Relaxed structures from a DFT study of one Xe atom in densified amorphous SiO2

They can include metastable forms, forms that only their symmetry keeps from distorting, and reference structures, such as a clean host or a free molecule. Many lattices were held, and may come from another functional. Learned potentials proposed many of the starting structures, and made any amorphous part.

A cell of the film with one added Xe (80 O, 40 Si and 1 Xe atoms), relaxed in r2SCAN+rVV10:
121
Lattice="11.6234 0.0906 0.259 0.0904 11.5433 0.0613 0.2577 0.0602 11.6599" pbc="T T T"
Si 0.63 8.599 0.129
O 5.46 3.93 0.682
O 4.2 6.933 0.717
O 8.42 1.283 1.13
O 1.058 3.237 1.08
O 9.669 5.787 1.051
Si 3.618 0.424 1.257
O 6.884 9.19 1.3
O 0.415 7.692 1.431
O 4.85 1.465 1.452
Si 4.872 3.03 1.899
O 4.077 10.531 1.921
O 2.303 1.034 1.984
Si 1.926 2.584 2.287
O 3.339 3.406 2.296
O 9.654 3.35 2.278
Si 4.151 6.853 2.346
Si 9.264 4.938 2.37
Si 9.141 1.832 2.473
O 7.67 5.076 2.553
O 2.573 6.518 2.585
O 9.101 9.817 2.55
Si 1.34 7.559 2.748
Si 7.474 9.645 2.736
O 10.301 0.693 2.751
O 1.975 9.04 2.887
O 5.215 5.848 3.026
O 4.435 8.285 3.076
Si 3.474 9.59 3.068
O 5.787 3.341 3.201
O 6.907 11.047 3.401
Si 6.394 4.825 3.503
Si 10.03 10.778 3.48
O 10.004 5.585 3.639
O 8.081 1.784 3.724
O 1.12 2.6 3.678
O 7.079 8.491 3.809
O 0.429 7.045 3.95
O 11.296 10.029 4.107
O 3.389 10.5 4.383
Si 7.642 0.396 4.462
Si 10.742 6.429 4.789
O 9.103 11.118 4.767
O 0.75 0.333 5.016
O 6.932 4.945 5.024
Si 0.894 1.928 5.141
Xe 2.512 5.122 5.241
Si 6.478 8.628 5.301
Si 0.254 10.393 5.3
O 9.839 7.631 5.384
O 5.502 9.868 5.59
Si 4.182 10.763 5.75
O 5.734 7.277 5.783
O 1.261 9.227 5.772
O 7.018 0.505 5.929
O 4.372 0.784 5.856
O 11.055 5.407 6.003
O 2.144 2.163 6.123
O 11.223 2.723 6.061
O 7.726 8.869 6.293
O 8.946 3.902 6.452
Si 7.681 4.912 6.467
O 3.347 7.845 6.514
O 4.518 3.244 6.566
Si 3.609 1.915 6.715
Si 10.544 4.038 6.71
Si 8.878 7.807 6.673
O 10.811 10.601 6.745
Si 2.334 9.007 6.943
O 8.243 6.355 6.989
O 3.241 10.353 7.015
Si 4.753 7.296 7.077
Si 7.142 0.196 7.52
O 6.617 4.426 7.562
O 4.463 5.809 7.561
Si 5.019 4.315 7.671
O 9.621 8.538 7.914
Si 9.953 10.141 8.012
O 8.642 11.09 8.035
O 6.896 1.677 8.146
O 5.384 8.221 8.245
O 6.075 10.77 8.195
O 3.448 1.48 8.279
O 10.901 4.142 8.289
O 1.666 8.576 8.341
O 0.897 6.026 8.634
O 4.402 3.756 9.049
Si 5.552 9.561 9.148
Si 1.617 7.295 9.332
O 10.832 10.327 9.337
Si 11.391 5.097 9.503
Si 3.922 2.305 9.591
Si 6.777 2.049 9.717
O 4.072 9.933 9.706
O 3.125 7.048 9.908
O 1.51 11.104 10.004
O 7.009 3.597 10.065
O 10.088 5.86 10.114
O 5.275 1.647 10.215
O 6.629 9.264 10.341
O 7.953 1.215 10.377
O 0.532 4.147 10.393
O 5.322 5.687 10.418
O 0.629 7.663 10.549
O 2.715 2.6 10.619
Si 11.545 10.985 10.615
Si 2.894 10.493 10.657
O 10.551 0.733 10.979
Si 3.92 6.197 11.049
Si 6.44 4.714 11.074
Si 1.836 3.801 11.284
O 8.793 7.922 11.289
O 3.488 0.169 11.39
Si 8.977 0.567 11.403
O 7.721 5.6 11.418
Si 9.153 6.332 11.359
O 8.729 10.535 11.413
O 2.844 5.057 11.475
Si 7.81 9.211 11.466
O 2.397 9.282 11.641
O 11.494 9.995 11.918

A cell of the film with one added Xe (80 O, 40 Si and 1 Xe atoms), relaxed in r2SCAN+rVV10:
121
Lattice="11.6234 0.0906 0.259 0.0904 11.5433 0.0613 0.2577 0.0602 11.6599" pbc="T T T"
Si 0.646 8.708 0.13
O 11.279 10.075 0.303
O 1.29 2.4 0.714
O 5.483 3.874 0.767
O 3.851 6.485 0.959
O 8.398 1.358 1.117
O 9.403 5.991 1.209
Si 3.82 0.263 1.295
O 6.983 9.167 1.315
O 4.996 1.37 1.438
O 0.462 7.812 1.438
Si 4.882 2.92 1.928
Xe 0.45 4.884 1.891
O 4.357 10.353 1.85
O 2.569 0.699 2.232
Si 1.987 2.205 2.18
O 3.298 3.193 2.235
O 9.386 3.517 2.366
Si 9.035 1.942 2.49
Si 8.985 5.112 2.507
O 7.383 5.189 2.612
Si 3.984 6.673 2.574
O 9.192 9.913 2.566
Si 7.571 9.665 2.736
O 10.255 0.862 2.774
Si 1.283 7.702 2.84
O 2.054 9.115 2.767
O 4.505 8.149 3.014
Si 3.603 9.492 2.984
O 2.459 6.606 3.1
O 5.723 3.23 3.281
O 4.932 5.644 3.349
O 6.946 11.051 3.384
O 1.018 2.324 3.469
Si 10.073 10.925 3.498
O 7.991 1.822 3.742
Si 6.236 4.736 3.65
O 9.623 5.809 3.828
O 7.219 8.53 3.847
O 0.206 7.296 3.937
O 11.397 10.266 4.117
O 3.456 10.358 4.312
Si 7.626 0.415 4.468
O 9.123 11.203 4.782
Si 10.639 6.555 4.853
Si 0.94 1.97 5.052
O 6.899 4.878 5.111
O 0.875 0.379 5.313
Si 6.559 8.677 5.313
Si 0.283 10.458 5.381
O 4.345 0.821 5.481
O 9.88 7.734 5.635
O 5.577 9.917 5.551
Si 4.222 10.771 5.642
O 2.287 2.509 5.752
O 5.811 7.317 5.756
O 1.255 9.254 5.819
O 7.004 0.511 5.937
O 11.166 5.433 5.903
O 11.294 2.795 5.991
Si 3.718 2.046 6.32
O 4.654 3.366 6.276
O 3.364 7.838 6.331
O 9.006 3.973 6.423
O 7.724 8.925 6.4
Si 7.71 4.932 6.516
Si 10.609 4.1 6.655
O 10.754 10.541 6.745
Si 8.846 7.859 6.849
Si 2.405 8.993 6.904
O 3.324 10.347 6.939
Si 4.748 7.32 6.981
O 8.226 6.383 7.071
O 4.432 5.817 7.401
Si 7.162 0.212 7.524
Si 5.045 4.347 7.512
O 6.645 4.454 7.62
O 3.6 1.467 7.832
O 6.928 1.706 8.123
O 9.538 8.591 8.116
Si 9.951 10.18 8.078
O 8.67 11.164 8.08
O 10.894 4.192 8.25
O 5.287 8.239 8.215
O 6.102 10.772 8.18
O 1.845 8.473 8.332
O 4.366 3.73 8.829
O 0.853 5.989 8.773
Si 5.526 9.58 9.123
Si 3.902 2.231 9.215
O 10.902 10.404 9.343
Si 1.593 7.279 9.406
Si 11.359 5.016 9.566
Si 6.704 2.02 9.693
O 4.063 10.022 9.669
O 5.161 1.603 10.028
O 2.524 2.33 10.011
O 1.53 11.199 10.022
O 6.932 3.545 10.107
O 2.994 6.889 10.134
O 10.09 5.757 10.269
O 6.586 9.296 10.347
O 7.806 1.145 10.424
O 0.445 3.918 10.377
O 5.222 5.598 10.51
O 0.565 7.821 10.525
Si 11.561 11.09 10.635
Si 2.91 10.563 10.661
O 10.497 0.808 10.952
Si 1.819 3.351 11.033
Si 6.388 4.66 11.123
Si 3.771 5.901 11.157
O 8.745 7.928 11.172
O 2.869 4.561 11.315
Si 8.931 0.596 11.406
O 7.65 5.593 11.386
Si 9.065 6.35 11.388
Si 7.806 9.23 11.439
O 8.75 10.544 11.412
O 3.523 0.179 11.461
O 2.428 9.325 11.604

A cell of the film with one added Xe (80 O, 40 Si and 1 Xe atoms), relaxed in r2SCAN+rVV10:
121
Lattice="11.6234 0.0906 0.259 0.0904 11.5433 0.0613 0.2577 0.0602 11.6599" pbc="T T T"
O 2.198 9.137 0.151
Si 0.7 8.47 0.261
O 11.215 9.742 0.464
O 5.491 3.921 0.697
O 4.106 6.885 0.826
O 1.081 3.194 1.008
O 9.689 5.81 1.093
O 8.332 1.283 1.238
Si 3.619 0.425 1.313
O 6.831 9.186 1.373
O 4.857 1.466 1.468
O 0.569 7.456 1.498
Si 4.889 3.032 1.912
O 4.084 10.537 1.986
O 2.321 1.054 2.053
Si 1.937 2.62 2.257
O 3.355 3.433 2.287
O 9.663 3.354 2.315
Si 9.306 4.949 2.41
Si 9.114 1.852 2.543
Si 4.171 6.821 2.457
O 7.715 5.075 2.605
O 9.095 9.851 2.589
O 10.281 0.724 2.803
Si 7.468 9.673 2.781
O 2.658 6.415 2.898
Si 1.424 7.466 2.876
O 1.994 8.978 2.915
O 5.279 5.846 3.073
O 4.465 8.286 3.116
Si 3.476 9.57 3.107
O 5.81 3.332 3.212
O 6.908 11.081 3.446
Si 6.431 4.807 3.532
Si 10.024 10.808 3.529
O 1.075 2.72 3.607
O 10.078 5.602 3.661
O 8.085 1.814 3.824
O 7.102 8.525 3.865
O 0.485 7.079 4.092
O 11.312 10.124 4.187
O 3.344 10.478 4.421
Si 7.636 0.41 4.53
Si 10.747 6.495 4.819
O 9.095 11.126 4.823
O 0.711 0.482 5.092
Si 0.881 2.089 5.086
O 6.924 4.956 5.055
O 9.782 7.69 5.33
Si 6.472 8.676 5.339
Si 0.224 10.53 5.387
O 5.496 9.921 5.6
O 4.327 0.851 5.748
Si 4.171 10.811 5.75
O 5.72 7.318 5.783
O 1.229 9.368 5.85
O 7.01 0.478 6.002
O 2.197 2.426 5.952
O 11.217 2.914 5.981
O 11.068 5.535 6.067
O 4.543 3.367 6.439
O 3.279 7.893 6.394
O 7.701 8.917 6.356
O 8.926 3.965 6.465
Si 7.665 4.974 6.493
Si 3.625 2.046 6.574
Si 10.515 4.166 6.715
Si 8.877 7.856 6.663
O 10.8 10.689 6.865
O 8.248 6.408 6.99
Si 4.663 7.333 7.011
Si 2.339 9.071 6.954
O 3.283 10.395 7.052
O 4.309 5.84 7.435
Si 7.141 0.164 7.593
Si 4.978 4.401 7.604
O 6.574 4.553 7.59
O 9.666 8.533 7.898
O 3.494 1.58 8.136
Si 9.959 10.129 8.113
O 8.624 11.047 8.146
O 6.934 1.665 8.185
O 5.264 8.236 8.219
O 10.801 4.319 8.299
O 6.054 10.76 8.272
Xe 0.259 1.482 8.39
O 1.737 8.6 8.37
O 0.925 6.078 8.64
O 4.388 3.826 8.986
Si 5.487 9.531 9.181
Si 1.67 7.321 9.358
Si 3.927 2.358 9.493
Si 11.382 5.202 9.519
O 10.751 10.194 9.514
Si 6.782 2.071 9.742
O 4.029 9.91 9.783
O 3.165 7.058 9.95
O 6.989 3.629 10.048
O 5.247 1.687 10.174
O 10.11 5.974 10.167
O 1.441 10.908 10.219
O 0.517 4.198 10.375
O 6.544 9.171 10.382
O 7.973 1.294 10.457
O 2.692 2.603 10.503
O 5.339 5.724 10.483
O 0.698 7.652 10.596
Si 2.885 10.414 10.803
Si 11.47 10.805 10.825
Si 6.456 4.725 11.095
Si 3.919 6.192 11.104
O 10.507 0.559 11.244
Si 1.834 3.792 11.221
Si 9.155 6.364 11.416
O 8.742 7.938 11.368
O 3.461 0.149 11.458
Si 8.899 0.551 11.521
O 2.854 5.025 11.457
O 7.753 5.578 11.455
Si 7.713 9.189 11.522
O 8.565 10.549 11.452

A cell of the film with one added Xe (80 O, 40 Si and 1 Xe atoms), relaxed in r2SCAN+rVV10:
121
Lattice="11.6575 -0.2439 0.1905 -0.2482 11.7845 -0.1265 0.1936 -0.1264 11.6049" pbc="T T T"
O 7.469 7.834 0.118
O 1.216 5.698 0.177
O 2.859 9.896 0.225
Si 1.714 11.01 0.249
Si 7.086 6.25 0.251
O 4.507 2.827 0.392
Si 10.835 9.219 0.395
O 5.342 9.248 0.611
O 3.491 7.467 0.708
O 5.641 0.546 0.841
O 8.142 5.229 0.93
Si 4.212 6.045 0.888
O -0.025 8.233 0.907
Si 9.72 4.952 0.993
Si 3.841 8.985 1.099
O 5.783 6.163 1.232
O 10.193 3.419 1.285
O 9.932 9.929 1.54
Si 5.073 1.883 1.572
Si 1.612 5.39 1.725
O 1.499 11.373 1.786
O 3.222 5.268 1.922
O 0.003 1.536 2.093
O 1.029 3.933 2.082
O 10.24 5.978 2.14
Si 11.303 2.868 2.347
O 6.264 2.622 2.397
Si 11.296 7.167 2.454
O 3.898 1.573 2.645
O 0.986 6.58 2.658
O 3.691 9.202 2.702
Si 0.815 0.396 2.931
Si 10.123 9.835 3.161
Xe 7.475 7.67 3.465
O 10.68 8.307 3.459
O 11.225 10.89 3.691
O 10.642 3.19 3.759
Si 6.485 3.342 3.834
O 5.531 4.64 3.897
O 8.765 10.366 3.862
O 8.056 3.699 4.029
O 4.395 7.054 4.046
O 1.786 0.936 4.091
Si 3.595 8.463 4.14
Si 3.315 1.442 4.159
O 8.989 1.24 4.369
O 2.021 8.201 4.499
Si 9.31 2.815 4.558
Si 8.517 -0.203 4.937
O 3.222 2.836 4.946
Si 4.89 5.755 4.881
O 6.896 -0.179 5.002
O 4.311 0.484 5.02
O 6.129 2.354 5.072
O 4.304 9.367 5.298
O 0.929 4.036 5.533
Si 5.792 0.859 5.589
O 3.532 5.225 5.595
Si 2.535 3.967 5.854
O 6.094 6.155 5.9
Si 1.189 8.075 5.882
O 9.789 3.197 6.043
O 11.277 7.371 6.029
O 8.842 6.153 6.213
O 8.928 11.359 6.256
O 1.451 9.526 6.581
Si 11.24 3.613 6.663
Si 4.788 9.308 6.84
Si 7.353 6.128 6.909
Si 10.269 6.451 6.948
O 1.888 6.976 6.861
O 6.388 9.52 7.011
O 5.854 0.844 7.21
O 11.001 5.065 7.311
O 2.592 3.673 7.443
O 4.363 7.844 7.42
O 11.485 2.445 7.724
O 7.132 4.808 7.814
O 4.224 10.527 7.755
Si 9.1 11.353 7.849
O 7.413 7.396 7.883
Si 2.972 7.274 8.043
Si 1.419 9.664 8.203
Si 7.255 8.937 8.259
O 10.89 -0.063 8.36
O 9.954 7.128 8.397
O 8.578 9.893 8.379
Si 5.102 0.138 8.462
O 8.478 0.791 8.62
O 1.773 11.106 8.701
O 3.168 5.873 8.813
O 11.552 9.1 8.759
O 3.868 1.084 8.907
Si 11.412 1.388 8.925
Si 2.461 4.39 8.874
O 2.407 8.552 8.877
Si 7.107 4.309 9.339
O 1.222 1.647 9.366
O 0.942 4.593 9.398
O 8.389 3.356 9.53
Si 10.875 7.859 9.491
Si 2.462 0.663 9.567
O 5.792 3.409 9.66
O 6.469 8.889 9.678
O 6.025 -0.073 9.788
Si 8.771 1.83 9.849
O 0.388 7.102 9.802
O 3.16 3.388 9.931
O 10.37 1.817 10.097
O 7.105 5.577 10.343
Si 0.421 5.654 10.501
Si 4.556 3.609 10.685
O 10.128 8.49 10.793
O 2.655 0.386 11.149
O 7.892 1.32 11.106
O 4.444 5.158 11.092
O 10.548 5.159 11.147
Si 6.838 0.091 11.204
O 0.499 10.35 11.236
Si 6.822 9.028 11.258
O 7.457 10.524 11.386

A cell of the film with one added Xe (80 O, 40 Si and 1 Xe atoms), relaxed in r2SCAN+rVV10:
121
Lattice="11.6575 -0.2439 0.1905 -0.2482 11.7845 -0.1265 0.1936 -0.1264 11.6049" pbc="T T T"
O 1.234 5.644 0.243
O 7.495 7.878 0.227
O 2.872 9.877 0.18
Si 7.141 6.278 0.316
Si 1.701 10.966 0.259
O 4.463 2.862 0.359
Si 10.831 9.16 0.413
O 5.553 0.571 0.733
O 5.355 9.271 0.692
O 3.515 7.475 0.752
Si 4.264 6.07 0.94
O 0.029 8.225 0.94
O 8.2 5.263 1.007
Si 9.788 5.019 1.074
Si 3.837 9.004 1.118
O 5.835 6.188 1.295
O 10.362 3.529 1.37
Si 5.012 1.893 1.518
O 9.861 9.778 1.55
Xe 8.817 0.808 1.727
Si 1.667 5.417 1.8
O 1.516 11.226 1.827
O 0.31 1.577 1.885
O 3.279 5.278 1.965
O 10.266 6.042 2.239
O 6.206 2.622 2.342
O 1.088 4.008 2.305
Si 11.438 2.838 2.378
Si 11.355 7.207 2.516
O 3.842 1.581 2.597
O 1.055 6.637 2.699
O 3.654 9.247 2.711
Si 0.85 0.389 2.867
Si 10.083 9.817 3.168
O 10.742 8.348 3.521
O 11.087 11.024 3.571
O 10.713 2.735 3.786
Si 6.544 3.277 3.786
O 8.15 3.487 3.942
O 5.69 4.639 3.9
O 4.479 7.065 3.922
O 8.691 10.209 3.897
O 1.776 0.906 4.079
Si 3.301 1.434 4.128
Si 3.643 8.45 4.12
O 2.09 8.165 4.537
Si 9.363 2.653 4.634
O 8.994 1.103 4.846
Si 4.999 5.796 4.797
O 4.31 0.444 4.931
Si 8.233 11.374 4.95
O 6.153 2.28 5.002
O 3.244 2.815 4.954
O 6.613 11.488 4.959
O 4.388 9.313 5.28
O 0.997 4.088 5.504
O 3.65 5.236 5.527
Si 5.768 0.813 5.555
O 6.206 6.339 5.747
Si 2.609 4.01 5.824
Si 1.227 8.062 5.9
O 9.858 3.344 5.994
O 11.32 7.349 6.046
O 8.897 6.136 6.218
O 8.914 10.904 6.326
Si 11.317 3.642 6.644
O 1.447 9.529 6.579
Si 7.385 6.249 6.845
O 1.931 6.978 6.892
Si 4.756 9.336 6.85
Si 10.316 6.427 6.969
O 5.719 0.883 7.175
O 6.308 9.666 7.183
O 11.09 5.068 7.349
O 2.628 3.773 7.427
O 4.383 7.872 7.465
O 4.024 10.57 7.614
O 11.53 2.415 7.66
O 6.979 5.013 7.801
O 7.504 7.548 7.761
Si 9.076 11.279 7.874
Si 2.986 7.314 8.088
Si 1.393 9.684 8.199
O 10.852 -0.068 8.364
Si 4.927 0.142 8.376
O 8.442 0.83 8.354
O 9.981 7.068 8.43
Si 7.207 8.988 8.354
O 8.498 9.951 8.632
O 11.533 9.065 8.746
O 1.658 11.138 8.725
O 3.737 1.111 8.887
Si 11.346 1.406 8.901
Si 2.459 4.445 8.876
O 3.171 5.925 8.878
O 2.406 8.604 8.889
O 8.321 3.422 9.286
Si 7.06 4.426 9.293
O 0.941 4.612 9.423
O 1.105 1.667 9.463
Si 10.902 7.817 9.508
Si 2.357 0.683 9.607
Si 8.629 1.879 9.596
O 5.762 3.511 9.63
O 5.833 -0.198 9.682
O 6.414 8.726 9.747
O 0.451 7.11 9.844
O 3.148 3.44 9.93
O 10.209 1.859 9.975
O 7.174 5.606 10.398
Si 0.456 5.662 10.553
Si 4.543 3.674 10.676
O 7.626 1.372 10.755
O 10.143 8.421 10.809
Si 6.678 0.087 11.045
O 4.479 5.209 11.129
O 2.605 0.371 11.177
O 10.574 5.227 11.208
Si 6.799 9.02 11.298
O 0.462 10.336 11.267
O 7.346 10.557 11.256

A cell of the film with one added Xe (80 O, 40 Si and 1 Xe atoms), relaxed in r2SCAN+rVV10:
121
Lattice="11.6575 -0.2439 0.1905 -0.2482 11.7845 -0.1265 0.1936 -0.1264 11.6049" pbc="T T T"
Si 1.559 10.878 0.088
O 1.216 5.868 0.248
O 7.181 7.943 0.217
Si 10.494 9.3 0.232
O 4.557 2.625 0.35
Si 6.962 6.344 0.378
O 4.99 9.496 0.372
O 3.558 7.412 0.511
O 2.315 9.593 0.664
O 5.77 0.502 0.942
O 11.288 8.067 0.911
Si 4.179 6.017 0.991
O 8.125 5.535 1.109
Si 3.683 8.896 1.105
Si 9.684 5.252 1.158
O 9.48 9.931 1.321
O 1.892 0.181 1.385
O 5.721 6.177 1.415
O 0.227 2.09 1.487
O 10.019 3.719 1.512
Si 5.229 1.877 1.602
Si 1.534 5.763 1.838
O 3.12 5.493 2.109
O 6.455 2.678 2.314
Si 0.832 0.874 2.368
Si 11.267 3.159 2.358
O 0.761 4.493 2.426
O 10.224 6.217 2.352
Si 11.207 7.502 2.417
O 1.016 7.134 2.555
O 4.095 1.72 2.724
O 3.824 8.908 2.723
Si 9.977 10.17 2.857
O 10.999 11.438 2.861
O 10.668 8.741 3.324
O 1.702 1.443 3.631
O 10.722 2.712 3.782
Si 6.645 3.284 3.814
O 8.713 10.448 3.803
O 5.711 4.58 3.94
Si 3.262 1.608 4.1
O 8.202 3.649 4.105
O 4.882 7.024 4.093
Si 3.842 8.241 4.198
Xe 1.547 10.451 4.261
O 8.813 1.199 4.585
Si 9.389 2.687 4.655
O 2.424 7.584 4.682
O 6.478 11.466 4.818
Si 8.1 11.504 4.857
O 4.163 0.552 5.006
O 6.162 2.251 4.962
Si 5.141 5.691 4.951
O 3.213 2.875 5.072
O 4.363 9.288 5.342
Si 5.694 0.811 5.517
O 3.733 5.236 5.628
O 1.017 4.168 5.658
O 11.507 6.741 5.717
Si 1.352 7.505 5.875
Si 2.636 4.073 5.961
O 6.295 6.078 6.013
O 9.961 3.129 6.089
O 8.948 6.041 6.221
O 8.718 11.208 6.306
O 1.194 8.951 6.568
Si 11.364 3.569 6.785
Si 10.415 6.288 6.86
Si 4.906 9.189 6.865
O 6.518 9.268 6.94
Si 7.528 6.059 7.03
O 5.884 0.817 7.136
O 1.974 6.612 7.082
O 4.416 7.735 7.441
O 2.682 3.815 7.554
O 10.961 4.936 7.555
O 11.715 2.368 7.783
O 4.46 10.431 7.81
O 1.869 11.099 7.852
Si 9.013 11.355 7.871
O 7.293 4.767 7.963
O 7.662 7.307 8.045
O 10.278 7.388 8.037
Si 1.451 9.569 8.023
Si 3.064 7.194 8.165
O 10.827 -0.083 8.273
Si 7.317 8.851 8.296
Si 5.193 0.129 8.431
O 8.529 9.923 8.497
O 8.48 0.858 8.638
O 3.879 1.022 8.761
O 2.48 8.573 8.812
O 0.061 9.56 8.807
Si 11.466 1.272 8.933
Si 2.499 4.432 9.027
O 3.271 5.896 9.101
Si 2.495 0.328 9.184
O 1.238 1.284 9.435
Si 10.932 7.973 9.376
Si 7.141 4.305 9.491
O 0.975 4.642 9.552
O 6.359 8.846 9.609
O 5.803 3.406 9.69
O 6.056 0.06 9.807
O 8.428 3.373 9.762
O 0.354 7.152 9.75
Si 8.834 1.828 9.916
O 3.157 3.317 9.99
O 10.443 1.784 10.085
O 2.546 11.263 10.397
O 7.046 5.57 10.499
Si 0.41 5.771 10.576
O 9.939 8.514 10.552
Si 4.564 3.493 10.729
Si 6.875 0.099 11.229
O 8.012 1.248 11.178
Si 6.576 9.08 11.201
O 4.449 4.967 11.317
O 10.549 5.344 11.302
O 0.191 10.503 11.326
O 7.384 10.472 11.328

A cell of the film with one added Xe (80 O, 40 Si and 1 Xe atoms), relaxed in r2SCAN+rVV10:
121
Lattice="11.6575 -0.2439 0.1905 -0.2482 11.7845 -0.1265 0.1936 -0.1264 11.6049" pbc="T T T"
Si 1.563 10.988 0.11
O 1.21 5.802 0.16
O 7.225 7.947 0.198
Si 6.969 6.341 0.314
Si 10.615 9.151 0.361
O 5.012 9.428 0.354
O 4.498 2.937 0.457
O 2.409 9.809 0.772
O 5.609 0.649 0.883
O 3.429 7.488 0.881
Si 9.629 5.036 1.038
O 8.071 5.375 0.974
Si 4.148 6.064 0.973
O 11.436 7.921 1.037
Si 3.72 9.026 1.22
O 1.744 0.416 1.293
O 10.015 3.483 1.332
O 5.711 6.173 1.342
O 9.63 9.753 1.5
Si 5.114 2.006 1.621
Si 1.546 5.428 1.706
O 3.144 5.236 1.95
O 0.898 3.988 2.013
O 10.156 5.98 2.246
O 6.357 2.722 2.395
Si 11.14 3.012 2.414
O 11.395 1.429 2.476
Si 11.223 7.173 2.462
Si 0.858 0.561 2.632
O 0.934 6.617 2.637
O 3.99 1.737 2.742
O 3.926 9.233 2.817
O -0.145 10.98 2.887
Si 10.174 9.845 3.041
O 10.678 8.337 3.468
Xe 7.419 7.876 3.58
O 10.555 3.473 3.828
O 1.836 0.851 3.882
Si 6.484 3.368 3.882
O 5.507 4.645 3.935
O 9.036 10.523 3.947
Si 3.324 1.402 4.177
O 8.007 3.789 4.234
O 4.41 7.047 4.174
Si 3.638 8.468 4.21
O 9.001 1.356 4.344
O 2.042 8.192 4.389
Si 9.303 2.916 4.655
O 6.959 -0.177 4.909
Si 8.585 -0.092 4.937
O 4.327 0.392 4.979
O 6.071 2.313 5.041
Si 4.891 5.725 4.963
O 3.129 2.678 5.13
O 4.193 9.368 5.446
Si 5.809 0.796 5.532
O 0.916 4.02 5.619
O 3.545 5.129 5.634
O 11.312 6.964 5.717
Si 1.114 7.912 5.682
Si 2.52 3.911 5.947
O 6.095 6.116 5.984
O 9.838 3.078 6.162
O 8.83 6.06 6.208
O 9.128 -0.236 6.437
O 0.933 9.368 6.359
O 1.935 6.968 6.726
Si 11.264 3.56 6.785
Si 10.298 6.353 6.846
Si 4.802 9.279 6.94
Si 7.376 6.107 6.964
O 6.412 9.44 6.951
O 5.916 0.765 7.155
O 10.941 4.999 7.44
O 2.567 3.716 7.545
O 4.391 7.809 7.524
O 11.601 2.429 7.861
O 7.171 4.811 7.904
O 7.52 7.394 7.92
Si 1.24 9.761 7.892
O 4.334 10.495 7.903
O 1.712 11.282 7.889
Si 9.047 11.459 7.898
Si 2.905 7.329 7.983
O 10.134 7.332 8.13
Si 7.284 8.946 8.234
O 10.834 -0.02 8.437
O 8.545 9.972 8.363
Si 5.148 0.179 8.459
O 2.293 8.713 8.583
O 8.461 0.894 8.719
O 3.853 1.115 8.757
O 3.01 5.982 8.866
O 11.554 9.334 8.93
Si 2.394 4.458 8.955
Si 11.433 1.37 9.053
Si 2.455 0.455 9.216
Si 7.092 4.362 9.44
Si 10.884 7.961 9.404
O 1.225 1.44 9.54
O 0.866 4.609 9.472
O 6.441 8.946 9.617
O 8.379 3.431 9.712
O 5.761 3.474 9.723
O 0.351 7.154 9.734
O 6.023 0.103 9.823
Si 8.788 1.897 9.97
O 3.121 3.463 9.998
O 10.392 1.87 10.195
O 7.034 5.665 10.399
O 2.527 11.36 10.402
Si 0.368 5.74 10.519
Si 4.518 3.696 10.736
O 9.993 8.433 10.687
O 4.404 5.255 11.131
O 7.928 1.35 11.223
O 10.511 5.263 11.22
Si 6.629 9.116 11.217
Si 6.807 0.181 11.256
O 0.252 10.377 11.357
O 7.336 10.563 11.421

A cell of the film with one added Xe (80 O, 40 Si and 1 Xe atoms), relaxed in r2SCAN+rVV10:
121
Lattice="11.7493 -0.0662 -0.1625 -0.0661 11.8733 -0.0341 -0.1629 -0.0379 11.2884" pbc="T T T"
O 3.108 7.326 0.002
Si 1.924 6.268 0.281
O 0.581 7.176 0.433
O 2.409 9.894 0.414
Si 9.562 5.008 0.541
Si 3.524 8.745 0.605
Si 10.334 10.556 0.63
O 7.089 7.631 0.705
O 0.126 11.094 0.676
O 6.097 1.634 0.8
O 10.341 8.95 0.89
O 2.133 1.333 1.136
O 6.175 10.975 1.169
O 10.138 6.306 1.31
Si 11.13 7.578 1.265
O 9.232 3.845 1.585
O 2.18 5.318 1.576
O 9.782 11.497 1.837
Si 5.932 0.496 1.979
O 3.682 8.412 2.2
Si 6.962 7.556 2.305
O 11.609 1.634 2.407
O 4.434 0.757 2.534
Si 1.472 1.645 2.563
O 4.4 4.278 2.678
O 6.27 6.174 2.785
O 6.1 8.856 2.771
Si 10.319 0.783 2.921
Si 2.795 4.515 2.851
O 0.058 7.951 2.859
Si 8.724 3.406 3.048
O 8.432 7.732 2.964
O 9.081 1.82 3.134
O 2.058 3.079 3.052
O 7.11 3.704 3.173
Si 5.825 4.714 3.348
O 1.97 0.34 3.399
O 6.776 0.318 3.367
Si 4.6 8.981 3.406
Si 3.547 0.092 3.705
O 3.942 10.42 3.743
O 8.38 10.209 3.945
O 9.618 4.235 4.137
O 2.483 5.434 4.154
O 10.786 0.139 4.347
Si 8.677 8.654 4.275
Si -0.019 8.277 4.425
Si 7.275 11.244 4.521
O 10.207 8.488 4.746
O 4.849 8.205 4.828
O 0.993 9.502 4.804
O 5.368 4.767 4.891
O 3.669 0.877 5.124
O 0.514 6.989 5.222
Si 10.61 3.959 5.399
O 0.405 4.439 5.357
Si 1.439 5.676 5.36
O 7.561 8.162 5.359
O 6.169 10.371 5.359
O 10.614 2.386 5.637
O 8.028 0.285 5.664
Si 11.181 0.892 5.738
Si 6.097 8.784 5.74
O 1.032 1.029 6.143
O 7.546 4.5 6.169
Si 2.608 0.656 6.347
Si 1.683 9.615 6.275
Si 5.937 4.528 6.36
O 2.716 8.407 6.548
O 2.539 10.937 6.552
O 10.059 4.733 6.713
O 2.264 5.867 6.747
O 10.296 0.26 6.96
Si 8.685 0.53 7.1
O 5.26 3.234 7.063
Si 8.585 5.053 7.273
O 5.698 5.813 7.27
O 5.866 8.456 7.303
O 0.444 9.517 7.32
O 8.167 2.033 7.405
O 3.242 1.487 7.559
O 8.497 6.638 7.595
Si 2.648 7.187 7.612
Si 4.124 2.722 8.109
Si 5.534 7.117 8.17
O 3.079 3.963 8.334
O 8.817 9.235 8.286
O 8.049 11.591 8.348
O 10.8 7.554 8.382
O 3.969 7.116 8.515
Si 9.227 7.703 8.56
Si 0.321 8.584 8.633
O 8.183 4.288 8.658
O 1.54 7.554 8.715
Si 8.278 2.682 8.873
O 0.346 3.626 8.943
O 9.775 2.329 9.318
Si 1.882 3.934 9.419
Si 8.339 10.365 9.35
O 4.83 2.245 9.476
O 6.417 7.009 9.502
Si 11.007 3.124 9.928
O 0.319 9.559 9.903
O 7.3 2.05 9.974
O 8.876 7.47 10.122
O 7.029 9.832 10.145
O 5.402 11.784 10.114
O 1.619 0.061 10.164
O 2.347 2.65 10.293
O 1.742 5.271 10.283
Si 5.863 1.468 10.438
O 9.385 10.781 10.52
Si 7.494 6.844 10.69
O 10.493 4.418 10.762
Si 1.461 1.487 10.936
Si 5.757 10.426 10.94
Si 1.068 10.579 10.893
O -0.045 2.07 11.021
Xe 4.952 4.774 11.095
O 4.646 9.263 11.068
O 7.976 5.362 11.151
